Relaxed structures: In0.125Al0.875N/GaN on ZnO(0001)

Each layer is strained to the substrate's lattice, and an alloy is one quasirandom cell.

A superlattice of the two layers (Al20Ga24In4N48), relaxed in r2SCAN:
96
Lattice="6.456 0 0 -3.228 5.5911 0 0 0 30.4329" pbc="T T T"
N 1.757 0.869 0.59
N 4.7 0.869 0.59
N 0 3.888 0.639
N 3.228 3.724 0.661
In 0 1.849 1.195
Al 3.228 1.856 1.233
Al -1.626 4.687 1.2
Al 1.626 4.687 1.2
N -1.746 4.751 3.09
N 1.746 4.751 3.09
N 3.228 1.866 3.171
N 0 1.724 3.316
Al 3.228 3.752 3.722
Al 1.616 0.922 3.785
Al 4.84 0.922 3.785
In 0 3.772 3.765
N 3.228 3.731 5.639
N 1.625 0.916 5.69
N 4.831 0.916 5.69
N 0 3.729 5.891
Al 3.228 1.869 6.225
Al 0 1.84 6.275
Al -1.635 4.659 6.283
Al 1.635 4.659 6.283
N 3.228 1.879 8.107
N 0 1.849 8.18
N -1.64 4.659 8.155
N 1.64 4.659 8.155
Al 1.642 0.925 8.681
Al 4.814 0.925 8.681
Al 3.228 3.719 8.72
Al 0 3.753 8.668
N 1.757 0.868 10.545
N 4.699 0.868 10.545
N 3.228 3.715 10.615
N 0 3.881 10.567
In 0 1.85 11.157
Al 3.228 1.851 11.196
Al -1.621 4.681 11.153
Al 1.62 4.681 11.153
N -1.743 4.743 13.046
N 1.743 4.743 13.046
N 3.228 1.863 13.128
N 0 1.72 13.272
Al 1.618 0.917 13.734
Al 4.838 0.917 13.734
Al 3.228 3.746 13.673
In 0 3.767 13.738
N 1.628 0.913 15.639
N 4.828 0.913 15.639
N 3.228 3.726 15.6
N 0 3.725 15.854
Ga 0 1.827 16.283
Ga 3.228 1.863 16.259
Ga -1.638 4.66 16.311
Ga 1.638 4.66 16.311
N 0 1.841 18.247
N 3.228 1.862 18.229
N -1.629 4.658 18.263
N 1.629 4.658 18.263
Ga 0 3.717 18.825
Ga 1.616 0.929 18.854
Ga 4.84 0.929 18.854
Ga 3.228 3.717 18.868
N 1.617 0.929 20.812
N 4.839 0.929 20.812
N 0 3.722 20.796
N 3.228 3.719 20.822
Ga 0 1.862 21.407
Ga 3.228 1.857 21.421
Ga -1.61 4.655 21.408
Ga 1.61 4.655 21.408
N 0 1.863 23.368
N 3.228 1.86 23.379
N -1.611 4.658 23.37
N 1.611 4.658 23.37
Ga 1.61 0.93 23.974
Ga 4.846 0.93 23.974
Ga 0 3.724 23.974
Ga 3.228 3.728 23.964
N 1.609 0.933 25.936
N 4.847 0.933 25.936
N 0 3.726 25.936
N 3.228 3.732 25.919
Ga 3.228 1.871 26.516
Ga -1.618 4.657 26.529
Ga 1.618 4.657 26.529
Ga 0 1.867 26.555
N 0 1.872 28.535
N 3.228 1.88 28.465
N -1.621 4.657 28.486
N 1.621 4.657 28.486
Ga 1.642 0.928 29.081
Ga 4.814 0.928 29.081
Ga 3.228 3.725 29.113
Ga 0 3.76 29.106

A superlattice of the two layers (Al21Ga24In3N48), relaxed in r2SCAN:
96
Lattice="6.456 0 0 -3.228 5.5911 0 0 0 30.4329" pbc="T T T"
N 0 1.711 0.634
N -1.746 4.74 0.634
N 1.746 4.74 0.634
N 3.228 1.865 0.711
In 0 3.728 1.239
Al 3.228 3.745 1.246
Al 1.6 0.927 1.253
Al 4.856 0.927 1.253
N 1.607 0.935 3.17
N 4.849 0.935 3.17
N 3.228 3.737 3.153
N 0 3.73 3.375
Al 3.228 1.874 3.711
Al 0 1.852 3.794
Al -1.634 4.669 3.77
Al 1.634 4.669 3.77
N 3.228 1.88 5.602
N 0 1.857 5.694
N -1.636 4.669 5.651
N 1.636 4.669 5.651
Al 1.645 0.93 6.189
Al 4.811 0.93 6.189
Al 3.228 3.725 6.216
Al 0 3.763 6.178
N 1.758 0.874 8.058
N 4.698 0.874 8.058
N 3.228 3.72 8.12
N 0 3.886 8.082
In 0 1.853 8.677
Al 3.228 1.857 8.715
Al -1.623 4.686 8.669
Al 1.623 4.686 8.669
N -1.747 4.748 10.566
N 1.747 4.748 10.566
N 3.228 1.866 10.654
N 0 1.722 10.8
Al 3.228 3.75 11.211
In 0 3.773 11.249
Al 1.618 0.918 11.269
Al 4.838 0.918 11.269
N 3.228 3.727 13.144
N 1.629 0.911 13.178
N 4.827 0.911 13.178
N 0 3.726 13.373
Al 3.228 1.858 13.729
Al 0 1.835 13.75
Al -1.628 4.657 13.783
Al 1.628 4.657 13.783
N 0 1.84 15.649
N 3.228 1.861 15.634
N -1.629 4.656 15.668
N 1.629 4.656 15.668
Ga 0 3.716 16.246
Ga 1.616 0.928 16.274
Ga 4.84 0.928 16.274
Ga 3.228 3.715 16.288
N 1.616 0.928 18.237
N 4.84 0.928 18.237
N 0 3.72 18.221
N 3.228 3.717 18.245
Ga 0 1.86 18.838
Ga 3.228 1.856 18.849
Ga -1.611 4.652 18.837
Ga 1.611 4.652 18.837
N 0 1.859 20.804
N 3.228 1.858 20.812
N -1.613 4.654 20.803
N 1.613 4.654 20.803
Ga 1.612 0.926 21.412
Ga 4.844 0.926 21.412
Ga 0 3.723 21.412
Ga 3.228 3.725 21.411
N 1.612 0.927 23.377
N 4.844 0.927 23.377
N 0 3.724 23.377
N 3.228 3.727 23.377
Ga 0 1.862 23.985
Ga 3.228 1.861 23.974
Ga -1.613 4.655 23.985
Ga 1.613 4.655 23.985
N 3.228 1.862 25.933
N 0 1.865 25.952
N -1.611 4.656 25.952
N 1.611 4.656 25.952
Ga 1.62 0.934 26.545
Ga 4.836 0.934 26.545
Ga 3.228 3.72 26.547
Ga 0 3.726 26.571
N 1.624 0.938 28.504
N 4.832 0.938 28.504
N 3.228 3.716 28.506
N 0 3.727 28.555
Ga 0 1.837 29.115
Ga -1.637 4.674 29.116
Ga 1.637 4.674 29.116
Ga 3.228 1.863 29.15
